Relaxed surfaces of La3Cu4Si4 (Immm)

Miller indices refer to the conventional cell with roughly a = 14.3 Å, b = 6.8 Å, c = 4.3 Å. A slab's termination, or an adsorbate's site, needn't be the most stable one. Unless it was free, the lattice is the bulk crystal's, which may come from another functional.

A (121) slab (16 Cu, 12 La and 16 Si atoms), relaxed in r2SCAN with the first 22 atoms held:
44
Lattice="8.2202 0 0 -3.1621 9.7823 0 0 0 25.0382" pbc="T T F"
Cu 0.589 7.003 10.436
Si 0.999 9.579 10.65
Si 0.093 1.083 10.832
La -0.554 4.183 10.854
Cu 5.91 1.681 11.144
La 3.688 8.189 11.211
Cu 4.629 4.914 11.279
La 2.873 2.412 11.569
Si 2.225 5.512 11.59
Si -1.842 6.798 11.772
Cu -1.432 9.374 11.986
Cu 4.91 0.518 13.052
Si 5.32 3.095 13.266
Si 1.253 4.38 13.448
La 0.606 7.481 13.47
La -0.21 1.704 13.827
Cu -1.151 4.978 13.76
Cu -2.431 8.212 13.895
La 4.032 5.709 14.184
Si 3.385 8.81 14.206
Si 2.48 0.313 14.388
Cu 2.889 2.889 14.602
Cu -0.741 3.929 8.174
Si 4.055 7.647 8.235
La 6.371 0.817 8.288
Si -0.21 6.233 8.333
La 2.557 4.913 8.407
Cu 1.743 7.865 8.608
Si 0.983 2.203 8.841
La -1.459 8.902 8.834
Cu 3.442 1.823 8.9
Cu 5.609 5.976 9.137
Si 5.186 3.455 9.298
Si -1.708 6.437 15.74
Cu 6.089 3.916 15.901
Cu 0.036 8.069 16.138
La 4.938 0.991 16.204
Si 2.496 7.69 16.197
Cu 1.735 2.027 16.43
La 0.921 4.979 16.631
Si 3.688 3.66 16.705
Si -0.577 2.246 16.803
La -2.893 9.075 16.75
Cu 4.219 5.964 16.864

A (121) slab with H added as an adsorbate (16 Cu, 1 H, 12 La and 16 Si atoms), relaxed in r2SCAN with the first 22 atoms held:
45
Lattice="8.2202 0 0 -3.1621 9.7823 0 0 0 25.0382" pbc="T T F"
Cu -0.741 3.929 6.924
La 6.371 0.817 7.038
Si 4.055 7.647 6.985
Si -0.21 6.233 7.083
La 2.557 4.913 7.157
Cu 1.743 7.865 7.358
Cu 3.442 1.823 7.65
Si 0.983 2.203 7.591
La -1.459 8.902 7.584
Cu 5.609 5.976 7.887
Si 5.186 3.455 8.048
Cu 0.589 7.003 9.186
Si 0.999 9.579 9.4
Si 0.093 1.083 9.582
La -0.554 4.183 9.604
Cu 5.91 1.681 9.894
Cu 4.629 4.914 10.029
La 3.688 8.189 9.961
La 2.873 2.412 10.319
Si 2.225 5.512 10.34
Si -1.842 6.798 10.522
Cu -1.432 9.374 10.736
Si 5.399 3.125 11.854
Cu 4.913 0.603 11.992
Si 1.338 4.34 12.268
La 0.627 7.426 12.327
La -0.202 1.673 12.597
Cu -2.372 8.234 12.692
Cu -1.041 4.702 12.772
La 4.139 5.717 12.819
Si 2.563 0.397 13.012
Si 3.422 8.794 13.119
Cu 3.164 2.82 13.162
Si -1.584 6.37 14.523
Cu 6.125 3.902 14.933
Cu 1.82 2.054 14.989
Si 2.641 7.549 15.015
La 4.886 0.8 15.158
Si 3.784 3.592 15.338
Cu 0.202 7.835 15.334
La 1.036 4.913 15.437
Cu 4.392 5.878 15.545
La -2.649 9.071 15.54
Si -0.507 2.201 15.586
H -0.198 9.16 16.199

A (121) slab with H added as an adsorbate (16 Cu, 1 H, 12 La and 16 Si atoms), relaxed in r2SCAN with the first 22 atoms held:
45
Lattice="8.2202 0 0 -3.1621 9.7823 0 0 0 25.0382" pbc="T T F"
Cu -0.741 3.929 6.924
La 6.371 0.817 7.038
Si 4.055 7.647 6.985
Si -0.21 6.233 7.083
La 2.557 4.913 7.157
Cu 1.743 7.865 7.358
Cu 3.442 1.823 7.65
Si 0.983 2.203 7.591
La -1.459 8.902 7.584
Cu 5.609 5.976 7.887
Si 5.186 3.455 8.048
Cu 0.589 7.003 9.186
Si 0.999 9.579 9.4
Si 0.093 1.083 9.582
La -0.554 4.183 9.604
Cu 5.91 1.681 9.894
Cu 4.629 4.914 10.029
La 3.688 8.189 9.961
La 2.873 2.412 10.319
Si 2.225 5.512 10.34
Si -1.842 6.798 10.522
Cu -1.432 9.374 10.736
Si 5.386 3.133 11.885
Cu 4.924 0.641 11.982
La 0.649 7.46 12.212
Si 1.323 4.368 12.28
La -0.175 1.701 12.575
Cu -2.372 8.263 12.702
Cu -1.074 4.771 12.754
La 4.101 5.731 12.835
Si 3.416 8.837 13.079
Cu 3.146 2.85 13.189
Si 2.533 0.315 13.283
Si -1.655 6.436 14.533
Cu 0.074 8.113 14.884
La 5.001 0.999 15.043
Cu 1.848 2.063 15.05
Cu 6.092 4.03 14.989
Si 2.551 7.689 14.998
Si 3.715 3.664 15.421
La 1.028 5.07 15.42
Si -0.494 2.344 15.524
La -2.825 9.089 15.524
Cu 4.283 5.974 15.564
H 7.238 1.332 16.633

A (121) slab with H added as an adsorbate (16 Cu, 1 H, 12 La and 16 Si atoms), relaxed in r2SCAN with the first 22 atoms held:
45
Lattice="8.2202 0 0 -3.1621 9.7823 0 0 0 25.0382" pbc="T T F"
Cu -0.741 3.929 6.924
La 6.371 0.817 7.038
Si 4.055 7.647 6.985
Si -0.21 6.233 7.083
La 2.557 4.913 7.157
Cu 1.743 7.865 7.358
Cu 3.442 1.823 7.65
Si 0.983 2.203 7.591
La -1.459 8.902 7.584
Cu 5.609 5.976 7.887
Si 5.186 3.455 8.048
Cu 0.589 7.003 9.186
Si 0.999 9.579 9.4
Si 0.093 1.083 9.582
La -0.554 4.183 9.604
Cu 5.91 1.681 9.894
Cu 4.629 4.914 10.029
La 3.688 8.189 9.961
La 2.873 2.412 10.319
Si 2.225 5.512 10.34
Si -1.842 6.798 10.522
Cu -1.432 9.374 10.736
Si 5.381 3.133 11.93
Cu 4.923 0.64 11.981
La 0.655 7.474 12.2
Si 1.31 4.371 12.251
La -0.195 1.73 12.636
Cu -1.084 4.866 12.638
Cu -2.379 8.248 12.685
La 4.061 5.757 12.815
Si 3.415 8.847 13.096
Cu 3.189 2.87 13.165
Si 2.517 0.294 13.263
Si -1.675 6.41 14.469
Cu 6.016 3.896 14.635
Cu 0.075 8.045 14.886
Cu 1.849 2.023 14.961
Si 2.545 7.662 15.005
La 4.951 0.948 15.05
Si 3.708 3.633 15.412
La 0.989 4.996 15.406
Cu 4.266 5.925 15.537
La -2.809 8.999 15.523
Si -0.476 2.35 15.588
H -0.273 3.14 16.89

A (121) slab with H added as an adsorbate (16 Cu, 1 H, 12 La and 16 Si atoms), relaxed in r2SCAN with the first 22 atoms held:
45
Lattice="8.2202 0 0 -3.1621 9.7823 0 0 0 25.0382" pbc="T T F"
Cu -0.741 3.929 6.924
La 6.371 0.817 7.038
Si 4.055 7.647 6.985
Si -0.21 6.233 7.083
La 2.557 4.913 7.157
Cu 1.743 7.865 7.358
Cu 3.442 1.823 7.65
Si 0.983 2.203 7.591
La -1.459 8.902 7.584
Cu 5.609 5.976 7.887
Si 5.186 3.455 8.048
Cu 0.589 7.003 9.186
Si 0.999 9.579 9.4
Si 0.093 1.083 9.582
La -0.554 4.183 9.604
Cu 5.91 1.681 9.894
Cu 4.629 4.914 10.029
La 3.688 8.189 9.961
La 2.873 2.412 10.319
Si 2.225 5.512 10.34
Si -1.842 6.798 10.522
Cu -1.432 9.374 10.736
Si 5.423 3.202 11.809
Cu 4.889 0.655 12.015
La 0.659 7.478 12.189
Si 1.269 4.374 12.258
La -0.24 1.695 12.544
Cu -1.123 4.95 12.548
Cu -2.404 8.226 12.672
La 4.032 5.727 12.832
Si 3.378 8.837 13.09
Si 2.523 0.299 13.277
Cu 3.568 2.635 13.254
Si -1.727 6.452 14.446
Cu 6.046 3.874 14.52
Cu 1.778 2.127 14.798
Cu 0.031 8.112 14.849
Si 2.494 7.644 14.988
La 5.021 0.907 15.2
Si 3.659 3.655 15.426
La 0.842 5.029 15.38
Si -0.518 2.294 15.495
Cu 4.224 5.971 15.543
La -2.84 9.101 15.496
H 4.189 2.838 16.616

A (121) slab (16 Cu, 12 La and 16 Si atoms), relaxed in r2SCAN with the first 22 atoms held:
44
Lattice="8.2202 0 0 -3.1621 9.7823 0 0 0 25.0382" pbc="T T F"
Cu -0.741 3.929 6.924
La 6.371 0.817 7.038
Si 4.055 7.647 6.985
Si -0.21 6.233 7.083
La 2.557 4.913 7.157
Cu 1.743 7.865 7.358
Cu 3.442 1.823 7.65
Si 0.983 2.203 7.591
La -1.459 8.902 7.584
Cu 5.609 5.976 7.887
Si 5.186 3.455 8.048
Cu 0.589 7.003 9.186
Si 0.999 9.579 9.4
Si 0.093 1.083 9.582
La -0.554 4.183 9.604
Cu 5.91 1.681 9.894
Cu 4.629 4.914 10.029
La 3.688 8.189 9.961
La 2.873 2.412 10.319
Si 2.225 5.512 10.34
Si -1.842 6.798 10.522
Cu -1.432 9.374 10.736
Si 5.397 3.136 11.867
Cu 4.911 0.637 11.991
La 0.645 7.445 12.219
Si 1.335 4.346 12.272
La -0.177 1.693 12.588
Cu -2.374 8.257 12.702
Cu -1.054 4.734 12.788
La 4.106 5.729 12.827
Si 3.414 8.828 13.088
Cu 3.2 2.824 13.176
Si 2.548 0.311 13.271
Si -1.649 6.443 14.526
Cu 0.092 8.098 14.892
Cu 1.841 2.077 15.009
Cu 6.102 4.019 14.977
Si 2.558 7.659 15.006
La 5.024 0.991 15.086
Si 3.728 3.662 15.389
La 0.996 5.021 15.436
La -2.811 9.109 15.535
Si -0.478 2.311 15.565
Cu 4.305 5.959 15.558

A (121) slab with CO added as an adsorbate (1 C, 16 Cu, 12 La, 1 O and 16 Si atoms), relaxed in r2SCAN with the first 22 atoms held:
46
Lattice="8.2202 0 0 -3.1621 9.7823 0 0 0 25.0382" pbc="T T F"
Cu -0.741 3.929 6.924
La 6.371 0.817 7.038
Si 4.055 7.647 6.985
Si -0.21 6.233 7.083
La 2.557 4.913 7.157
Cu 1.743 7.865 7.358
Cu 3.442 1.823 7.65
Si 0.983 2.203 7.591
La -1.459 8.902 7.584
Cu 5.609 5.976 7.887
Si 5.186 3.455 8.048
Cu 0.589 7.003 9.186
Si 0.999 9.579 9.4
Si 0.093 1.083 9.582
La -0.554 4.183 9.604
Cu 5.91 1.681 9.894
Cu 4.629 4.914 10.029
La 3.688 8.189 9.961
La 2.873 2.412 10.319
Si 2.225 5.512 10.34
Si -1.842 6.798 10.522
Cu -1.432 9.374 10.736
Si 5.397 3.126 11.898
Cu 4.963 0.678 12.037
La 0.642 7.477 12.192
Si 1.326 4.358 12.268
La -0.174 1.7 12.593
Cu -1.058 4.761 12.749
Cu -2.375 8.283 12.715
La 4.107 5.74 12.804
Si 3.422 8.869 13.094
Cu 3.195 2.843 13.169
Si 2.499 0.298 13.374
Si -1.646 6.427 14.522
Cu 6.018 4.064 14.919
Si 2.522 7.62 14.885
Cu 0.069 8.096 14.883
Cu 1.889 2.074 15.019
La 4.978 0.953 15.196
Si 3.71 3.657 15.437
La 1.062 5.124 15.407
Cu 4.258 5.964 15.542
Si -0.429 2.49 15.64
La -2.842 8.994 15.619
C 7.227 1.223 16.669
O 6.588 0.278 17.173

A (121) slab with CO added as an adsorbate (1 C, 16 Cu, 12 La, 1 O and 16 Si atoms), relaxed in r2SCAN with the first 22 atoms held:
46
Lattice="8.2202 0 0 -3.1621 9.7823 0 0 0 25.0382" pbc="T T F"
Cu -0.741 3.929 6.924
La 6.371 0.817 7.038
Si 4.055 7.647 6.985
Si -0.21 6.233 7.083
La 2.557 4.913 7.157
Cu 1.743 7.865 7.358
Cu 3.442 1.823 7.65
Si 0.983 2.203 7.591
La -1.459 8.902 7.584
Cu 5.609 5.976 7.887
Si 5.186 3.455 8.048
Cu 0.589 7.003 9.186
Si 0.999 9.579 9.4
Si 0.093 1.083 9.582
La -0.554 4.183 9.604
Cu 5.91 1.681 9.894
Cu 4.629 4.914 10.029
La 3.688 8.189 9.961
La 2.873 2.412 10.319
Si 2.225 5.512 10.34
Si -1.842 6.798 10.522
Cu -1.432 9.374 10.736
Cu 4.95 0.608 11.94
Si 5.368 3.092 11.951
La 0.646 7.464 12.203
Si 1.3 4.378 12.266
La -0.17 1.699 12.566
Cu -1.1 4.789 12.722
Cu -2.386 8.275 12.715
La 4.088 5.737 12.824
Si 3.426 8.848 13.087
Cu 3.062 2.876 13.196
Si 2.492 0.301 13.269
Si -1.663 6.436 14.515
Cu 6.005 4.103 14.943
Cu 0.056 8.086 14.882
La 4.914 0.978 14.955
Si 2.523 7.712 14.995
Cu 1.851 2.07 15.106
Si 3.713 3.672 15.415
La 1.054 5.084 15.414
Si -0.602 2.475 15.537
Cu 4.216 5.998 15.562
La -2.843 9.002 15.633
C 0.554 1.722 16.66
O 0.938 0.903 17.499

A (121) slab with CO added as an adsorbate (1 C, 16 Cu, 12 La, 1 O and 16 Si atoms), relaxed in r2SCAN with the first 22 atoms held:
46
Lattice="8.2202 0 0 -3.1621 9.7823 0 0 0 25.0382" pbc="T T F"
Cu -0.741 3.929 6.924
La 6.371 0.817 7.038
Si 4.055 7.647 6.985
Si -0.21 6.233 7.083
La 2.557 4.913 7.157
Cu 1.743 7.865 7.358
Cu 3.442 1.823 7.65
Si 0.983 2.203 7.591
La -1.459 8.902 7.584
Cu 5.609 5.976 7.887
Si 5.186 3.455 8.048
Cu 0.589 7.003 9.186
Si 0.999 9.579 9.4
Si 0.093 1.083 9.582
La -0.554 4.183 9.604
Cu 5.91 1.681 9.894
Cu 4.629 4.914 10.029
La 3.688 8.189 9.961
La 2.873 2.412 10.319
Si 2.225 5.512 10.34
Si -1.842 6.798 10.522
Cu -1.432 9.374 10.736
Si 5.387 3.133 11.908
Cu 4.929 0.644 11.966
La 0.646 7.455 12.22
Si 1.308 4.354 12.256
La -0.186 1.695 12.585
Cu -1.062 4.764 12.671
La 4.043 5.743 12.822
Cu -2.354 8.247 12.762
Si 3.411 8.85 13.066
Si 2.543 0.35 13.221
Cu 3.211 2.798 13.175
Si -1.749 6.37 14.43
Cu 6.015 3.879 14.691
Cu 0.104 8.397 14.877
Cu 1.807 2.084 14.987
Si 2.51 7.706 14.951
La 5.009 1.004 15.112
Si 3.675 3.659 15.395
Si -0.509 2.276 15.536
La 0.847 5.06 15.544
Cu 4.051 5.947 15.572
La -2.85 9.057 15.605
C -0.907 7.171 16.013
O -0.393 6.532 16.985
